Relaxed point defects in Bi4O4Se3 (Amm2)

Each is one defect in a periodic cell, named by the atoms that it adds and removes. Nearby atoms may have rearranged, and its site needn't be the most stable one. Unless it was free, the lattice is the bulk crystal's, which may come from another functional.

Ta in place of one Bi atom (Bi19O20Se15Ta, charge +2), relaxed in r2SCAN:
55
Lattice="-8.3791 -1.9613 6.6411 -8.3791 -1.9613 -6.6411 8.3791 -7.8453 0" pbc="T T T"
Bi -4.235 -5.936 -6.502
O -4.209 -7.874 -5.174
Bi -1.939 -7.839 -4.243
Bi -6.476 -3.88 -4.099
Se -0.003 -9.8 -2.773
Se 0.008 -5.869 -2.792
Se -8.266 -5.849 -2.69
Se -5.4 -1.931 -1.951
Se -5.653 -9.854 -1.874
Se -2.894 -6.013 -1.894
Se -11.077 -5.852 -1.878
Se -5.345 -5.906 -1.948
Se 2.915 -5.77 -1.91
Se -2.966 -2.009 -1.941
Se -3.262 -10.22 -1.534
Bi -8.38 -7.843 -0.029
Bi -0.024 -7.841 0.019
Bi -8.389 -3.911 -0.047
Bi 0.019 -3.931 0.017
Bi -4.151 -7.795 0.14
Bi 4.183 -7.87 0.185
Bi -4.183 -3.907 0.184
Ta -12.572 -3.92 0.539
O 6.383 -7.857 1.034
O -6.386 -3.915 1.028
O -8.355 -9.835 1.095
O -10.377 -7.903 1.136
O 1.977 -7.885 1.137
O -6.387 -7.786 1.138
O 0.003 -5.884 1.111
O -8.406 -5.849 1.091
O -14.551 -3.938 1.089
O -10.592 -3.916 1.097
O -1.978 -3.893 1.145
O 2.041 -3.925 1.145
O -8.419 -1.97 1.122
O 0.041 -1.948 1.119
O -2.046 -7.857 1.152
O -4.246 -10.075 1.487
O -4.169 -5.859 1.472
O -12.52 -5.617 1.491
O -4.186 -1.961 1.496
Bi -6.445 -5.893 2.407
Bi -6.486 -9.796 2.522
Bi -1.901 -9.847 2.542
Bi -10.282 -5.888 2.513
Bi -1.996 -5.913 2.49
Bi 1.989 -5.864 2.483
Bi -1.951 -1.989 2.462
Bi -6.431 -1.941 2.464
Se -0.091 -7.871 3.944
Se -8.368 -3.915 3.869
Se -3.015 -7.839 4.693
Se -5.094 -3.539 5.087
Bi -8.365 -1.974 6.597

Ta in place of one Bi atom (Bi19O20Se15Ta), loosely relaxed in r2SCAN:
55
Lattice="-8.3791 -1.9613 6.6411 -8.3791 -1.9613 -6.6411 8.3791 -7.8453 0" pbc="T T T"
O -4.201 -7.894 -5.145
O -4.154 -3.652 -5.054
Bi -1.931 -7.952 -4.283
Bi -6.479 -3.963 -4.023
Se -8.205 -5.816 -2.773
Se 0.05 -5.836 -2.732
Se -8.464 -1.996 -2.743
Se -5.27 -5.922 -2.048
Se -3.07 -1.974 -1.991
Se -5.777 -9.754 -1.907
Se -2.843 -6.007 -1.942
Se 2.912 -5.71 -1.885
Se -5.49 -1.966 -1.945
Se -3.352 -10.119 -1.611
Se -10.952 -5.556 -1.2
Bi -8.718 -4.151 -0.243
Bi -8.415 -7.92 -0.026
Bi -0.007 -7.893 -0.003
Bi 0.074 -3.934 -0.001
Bi -4.137 -7.942 0.136
Bi -12.532 -7.732 0.089
Bi 4.19 -7.83 0.174
Bi -4.191 -3.925 0.184
Ta -12.518 -4.024 0.518
O -8.31 -9.858 1.084
O -0.068 -9.821 1.103
O 1.967 -7.925 1.101
O -6.33 -7.809 1.133
O -2.042 -7.782 1.138
O -8.35 -5.896 1.105
O -0.025 -5.889 1.083
O -6.258 -3.943 1.115
O -1.958 -3.882 1.085
O -14.505 -3.842 1.147
O 0.018 -1.903 1.074
O -10.354 -7.963 1.155
O 6.205 -7.907 1.158
O 2.046 -3.914 1.159
O -10.585 -3.837 1.167
O -4.215 -10.008 1.393
O -4.234 -1.987 1.438
O -4.145 -5.856 1.459
Bi -6.445 -2.03 2.324
Bi -6.376 -5.884 2.364
Bi -1.95 -5.913 2.41
Bi -1.922 -1.908 2.379
Bi -1.88 -9.891 2.544
Bi -6.451 -9.806 2.453
Bi 2.067 -5.847 2.467
Bi -10.206 -6.004 2.633
Se -8.491 -3.934 3.814
Se -0.124 -7.795 3.96
Se -2.997 -7.704 4.774
Se -5.632 -3.423 5.356
Bi -7.878 -2.129 6.342

Ta in place of one Bi atom (Bi19O20Se15Ta, charge -2), loosely relaxed in r2SCAN:
55
Lattice="-8.3791 -1.9613 6.6411 -8.3791 -1.9613 -6.6411 8.3791 -7.8453 0" pbc="T T T"
O -4.257 -8.088 -4.976
Bi -1.995 -7.89 -4.301
Bi -6.477 -3.853 -4.067
Se 0.074 -9.767 -2.819
Se 0.019 -5.829 -2.73
Se -8.111 -5.716 -2.746
Se -2.967 -2 -1.974
Se -5.241 -5.989 -1.924
Se -2.778 -6.041 -1.882
Se 2.918 -5.706 -1.885
Se -5.38 -1.963 -1.94
Se -10.738 -6.287 -1.508
Se -11.119 -2.644 -1.381
Se -5.728 -9.944 -1.273
Bi -7.814 -11.625 -0.313
Bi -8.866 -3.815 -0.347
Bi -8.627 -7.743 -0.149
Bi -0.078 -7.829 -0.013
Bi -12.624 -7.504 0.023
Bi 0.042 -3.871 0.037
Bi -4.302 -7.917 0.125
Bi 4.16 -7.84 0.245
Bi -4.165 -3.926 0.213
Ta -12.598 -3.782 0.506
O -8.404 -2.003 1.023
O -8.379 -9.805 1.082
O -10.466 -7.988 1.123
O 1.931 -7.898 1.087
O -8.432 -5.888 1.069
O 0 -5.879 1.08
O -1.949 -3.83 1.133
O 0.079 -1.87 1.105
O 6.222 -7.879 1.151
O -2.014 -7.85 1.162
O -6.274 -7.74 1.184
O -10.644 -3.968 1.156
O 1.952 -3.977 1.199
O -6.202 -3.9 1.157
O -14.532 -3.802 1.241
O -12.576 -5.591 1.392
O -4.175 -9.979 1.532
O -4.141 -5.81 1.522
O -4.221 -1.946 1.467
Bi -6.473 -2.034 2.318
Bi -6.468 -5.838 2.359
Bi 1.991 -5.838 2.44
Bi -1.855 -1.868 2.358
Bi -6.593 -9.666 2.523
Bi -2.02 -5.958 2.485
Bi -10.266 -5.829 2.526
Bi -1.924 -9.762 2.579
Se -0.151 -7.88 3.84
Se -8.444 -3.964 3.76
Se -3.045 -7.884 4.6
Se -5.543 -3.408 5.278

Ta in place of one Bi atom (Bi19O20Se15Ta, charge -1, atomic moments summing to 0.7 μB), loosely relaxed in r2SCAN:
55
Lattice="-8.3791 -1.9613 6.6411 -8.3791 -1.9613 -6.6411 8.3791 -7.8453 0" pbc="T T T"
Bi -4.103 -5.814 -6.52
O -4.23 -7.887 -5.138
O -4.175 -3.708 -5.086
Bi -1.903 -7.913 -4.285
Bi -6.457 -3.97 -4.048
Se 0.042 -9.753 -2.871
Se -8.23 -5.785 -2.801
Se 0.032 -5.882 -2.719
Se -5.306 -5.877 -2.047
Se -3.017 -1.96 -1.961
Se -5.434 -1.932 -1.974
Se -2.884 -6.06 -1.897
Se 2.877 -5.711 -1.925
Se -5.889 -9.588 -1.743
Se -2.909 -10.29 -1.389
Se -10.978 -5.728 -1.24
Bi -8.931 -4.062 -0.336
Bi -4.159 -8.132 0.024
Bi -8.349 -7.873 -0.044
Bi -0.047 -7.893 0.028
Bi 0.069 -3.934 -0.006
Bi 4.169 -7.834 0.191
Bi -4.181 -3.928 0.204
Ta -12.545 -4.047 0.505
O 0.015 -1.904 1.036
O -8.327 -9.805 1.077
O -10.386 -7.959 1.146
O 1.95 -7.916 1.118
O -6.344 -7.744 1.08
O -8.399 -5.867 1.088
O -0.033 -5.886 1.081
O -1.958 -3.868 1.094
O 2.021 -3.918 1.142
O -14.49 -3.842 1.133
O -8.451 -2.004 1.12
O 6.191 -7.87 1.159
O -2.018 -7.794 1.177
O -6.215 -3.904 1.151
O -10.598 -3.976 1.261
O -4.168 -10.064 1.391
O -4.2 -1.964 1.454
O -4.131 -5.73 1.554
Bi -6.375 -5.867 2.318
Bi -6.467 -2.043 2.337
Bi -1.918 -1.888 2.332
Bi -2.013 -5.917 2.396
Bi -6.494 -9.823 2.499
Bi 2.043 -5.825 2.466
Bi -1.891 -9.897 2.551
Bi -10.189 -5.959 2.586
Se -8.448 -3.955 3.812
Se -0.159 -7.883 3.962
Se -3.027 -7.72 4.764
Se -5.627 -3.347 5.293
Bi -7.888 -2.094 6.322

Ta in place of one Bi atom (Bi19O20Se15Ta, charge +1, atomic moments summing to 0.7 μB), loosely relaxed in r2SCAN:
55
Lattice="-8.3791 -1.9613 6.6411 -8.3791 -1.9613 -6.6411 8.3791 -7.8453 0" pbc="T T T"
Bi -4.14 -5.833 -6.542
O -4.218 -7.886 -5.162
O -4.114 -3.684 -5.104
Bi -1.918 -7.942 -4.296
Bi -6.478 -3.955 -4.043
Se 0.029 -5.852 -2.769
Se -8.425 -1.977 -2.762
Se -8.275 -5.8 -2.715
Se -5.331 -5.922 -2.012
Se -3.039 -1.994 -1.972
Se -5.462 -1.944 -1.966
Se -5.764 -9.79 -1.913
Se -2.891 -6.036 -1.904
Se 2.892 -5.732 -1.929
Se -3.325 -10.153 -1.592
Se -11.118 -5.737 -1.469
Bi -8.381 -7.901 -0.035
Bi -0.029 -7.842 0.02
Bi -8.449 -3.958 -0.047
Bi 0.046 -3.905 0.007
Bi -4.109 -7.897 0.147
Bi 4.192 -7.838 0.182
Bi -4.187 -3.915 0.178
Ta -12.484 -4.017 0.515
O -6.397 -3.915 1.016
O -8.308 -9.891 1.054
O -0.069 -9.813 1.112
O -10.352 -7.955 1.121
O 1.948 -7.897 1.13
O -6.345 -7.803 1.14
O -8.387 -5.887 1.1
O -0.041 -5.87 1.104
O -14.473 -3.878 1.14
O -10.54 -3.895 1.13
O -1.978 -3.874 1.105
O 0.029 -1.893 1.087
O 6.205 -7.903 1.157
O -2.048 -7.79 1.179
O 2.016 -3.908 1.155
O -4.177 -10.069 1.425
O -4.161 -5.806 1.49
O -4.256 -2.003 1.469
Bi -6.399 -5.923 2.387
Bi -1.974 -5.88 2.443
Bi -6.419 -1.969 2.378
Bi -1.916 -1.907 2.4
Bi -6.448 -9.825 2.485
Bi 2.036 -5.825 2.454
Bi -1.912 -9.904 2.567
Bi -10.21 -5.979 2.578
Se -8.449 -3.941 3.826
Se -0.125 -7.838 3.965
Se -3.027 -7.776 4.758
Se -5.484 -3.41 5.263
Bi -7.894 -2.06 6.388

Ta in place of one Bi atom (Bi19O20Se15Ta, charge +4), loosely relaxed in r2SCAN:
55
Lattice="-8.3791 -1.9613 6.6411 -8.3791 -1.9613 -6.6411 8.3791 -7.8453 0" pbc="T T T"
Bi -8.386 -1.975 -6.557
Bi -4.092 -5.804 -6.431
O -4.207 -7.757 -5.218
O -4.185 -3.855 -5.091
Bi -1.972 -7.862 -4.145
Bi -6.327 -3.862 -4.1
Bi -10.188 -3.913 -3.963
Se -8.349 -5.826 -2.637
Se 0.112 -5.763 -2.585
Se -0.465 -9.784 -2.401
Se -3.788 -9.749 -2.273
Se -5.336 -5.955 -1.972
Se -11.437 -5.866 -2.03
Se -5.629 -1.929 -1.914
Se -3.171 -1.928 -1.949
Se -2.89 -5.939 -1.837
Bi -8.393 -3.947 0.024
Bi 0.057 -3.888 0.039
Bi 0.049 -7.855 0.076
Bi -8.385 -7.842 0.08
Bi -4.028 -4.041 0.147
Bi 4.305 -7.769 0.186
Bi -4.081 -7.882 0.259
Bi -12.513 -3.918 0.309
O -6.308 -7.864 1.117
O -1.983 -3.972 1.117
O -8.425 -9.793 1.22
O -1.908 -7.896 1.161
O -10.421 -7.781 1.205
O 6.314 -7.84 1.203
O 0.104 -5.865 1.161
O -8.37 -5.844 1.195
O -14.736 -3.903 1.199
O -10.376 -3.852 1.159
O 2.075 -3.89 1.191
O -6.35 -3.817 1.163
O 0.008 -1.929 1.248
O 2.073 -8.088 1.29
O -8.149 -1.981 1.278
O -4.106 -5.915 1.483
O -4.422 -2.039 1.473
O -4.186 -9.847 1.572
Ta -6.234 -2.072 2.043
Bi -1.91 -5.828 2.45
Bi -6.343 -9.79 2.5
Bi -6.354 -5.976 2.507
Bi 2.086 -5.704 2.465
Bi -1.892 -9.874 2.605
Bi -10.232 -5.896 2.59
Se -8.437 -3.792 4.041
Se 0.001 -7.689 4.208
Se -5.463 -3.747 4.348
Se 2.237 -8.653 4.407
Se -5.337 -7.786 4.602
Se -2.855 -7.847 4.87

Ta in place of one Bi atom (Bi19O20Se15Ta, charge +3, atomic moments summing to 0.7 μB), loosely relaxed in r2SCAN:
55
Lattice="-8.3791 -1.9613 6.6411 -8.3791 -1.9613 -6.6411 8.3791 -7.8453 0" pbc="T T T"
Bi -8.36 -1.963 -6.608
Bi -4.132 -5.83 -6.393
O -4.22 -7.786 -5.147
O -4.198 -3.881 -5.104
Bi -1.911 -7.882 -4.105
Bi -6.342 -3.856 -4.122
Bi -10.162 -3.899 -3.99
Se -8.422 -5.903 -2.667
Se -0.055 -5.763 -2.666
Se -0.129 -9.821 -2.603
Se -5.82 -10.205 -2.252
Se -3.37 -9.874 -2.096
Se -5.427 -1.946 -1.951
Se -5.457 -5.959 -1.934
Se -3.017 -5.898 -1.856
Se 2.878 -5.813 -1.927
Se -2.99 -1.942 -1.816
Bi -8.378 -7.871 0.039
Bi -8.388 -3.932 0.046
Bi 0.04 -3.911 0.045
Bi 0.022 -7.854 0.069
Bi 4.296 -7.774 0.215
Bi -4.025 -4.038 0.215
Bi -4.113 -7.882 0.262
Bi -12.501 -3.894 0.279
O -1.95 -7.922 1.135
O -8.362 -5.866 1.142
O 0.068 -5.894 1.146
O -1.985 -3.978 1.142
O -10.359 -3.856 1.12
O -8.407 -9.807 1.18
O -6.344 -7.882 1.156
O -10.405 -7.808 1.174
O 6.332 -7.823 1.183
O -14.737 -3.906 1.176
O 2.044 -3.891 1.191
O -6.375 -3.754 1.221
O 0.012 -1.943 1.183
O 2.006 -8.077 1.268
O -8.197 -1.963 1.265
O -4.174 -5.94 1.503
O -4.227 -9.836 1.551
O -4.465 -1.985 1.565
Ta -6.281 -2.018 2.128
Bi -6.358 -9.819 2.499
Bi -6.379 -5.985 2.524
Bi -1.872 -5.872 2.547
Bi 2.049 -5.75 2.509
Bi -1.861 -9.831 2.612
Bi -10.24 -5.919 2.554
Se -8.337 -3.771 3.943
Se -0.156 -7.85 4.102
Se -5.517 -3.634 4.389
Se -3.121 -3.922 4.607
Se -3.04 -7.84 4.794
